Relaxed surfaces of ZnSn3Zr4Te4 (P-42m)

Miller indices refer to the conventional cell with roughly a = 5.7 Å, c = 8.9 Å. A slab's termination, or an adsorbate's site, needn't be the most stable one. Unless it was free, the lattice is the bulk crystal's, which may come from another functional.

A (001) slab (3 Sn, 4 Te, 1 Zn and 4 Zr atoms), relaxed in r2SCAN:
12
Lattice="5.6711 0 0 0 5.6711 0 0 0 21.7179" pbc="T T F"
Te 1.416 1.416 7.424
Te 4.255 4.255 7.424
Zr 4.258 1.413 8.54
Zr 1.413 4.258 8.54
Zn 0 0 10.859
Sn 2.836 0 10.859
Sn 0 2.836 10.859
Sn 2.836 2.836 10.859
Zr 1.413 1.413 13.178
Zr 4.258 4.258 13.178
Te 4.255 1.416 14.294
Te 1.416 4.255 14.294

A (001) slab with F added as an adsorbate (1 F, 6 Sn, 8 Te, 2 Zn and 8 Zr atoms), relaxed in r2SCAN with the first 16 atoms held:
25
Lattice="5.6711 5.6711 0 -5.6711 5.6711 0 0 0 21.7179" pbc="T T F"
Te 1.416 1.416 6.174
Te -1.416 4.255 6.174
Te 4.255 4.255 6.174
Te 1.416 7.087 6.174
Zr -1.413 1.413 7.29
Zr -4.258 4.258 7.29
Zr 1.413 4.258 7.29
Zr -1.413 7.084 7.29
Zn 0 0 9.609
Sn -2.836 2.836 9.609
Sn 0 2.836 9.609
Sn 2.836 2.836 9.609
Sn -2.836 5.671 9.609
Zn 0 5.671 9.609
Sn 2.836 5.671 9.609
Sn 0 8.507 9.609
Zr -1.417 4.254 11.909
Zr 1.427 1.427 11.961
Zr 1.432 7.103 11.954
Zr 4.246 4.246 12.126
Te -1.403 1.525 13.048
Te -4.146 4.268 13.048
Te 1.308 4.274 13.04
Te -1.397 6.979 13.04
F 4.252 4.252 14.072
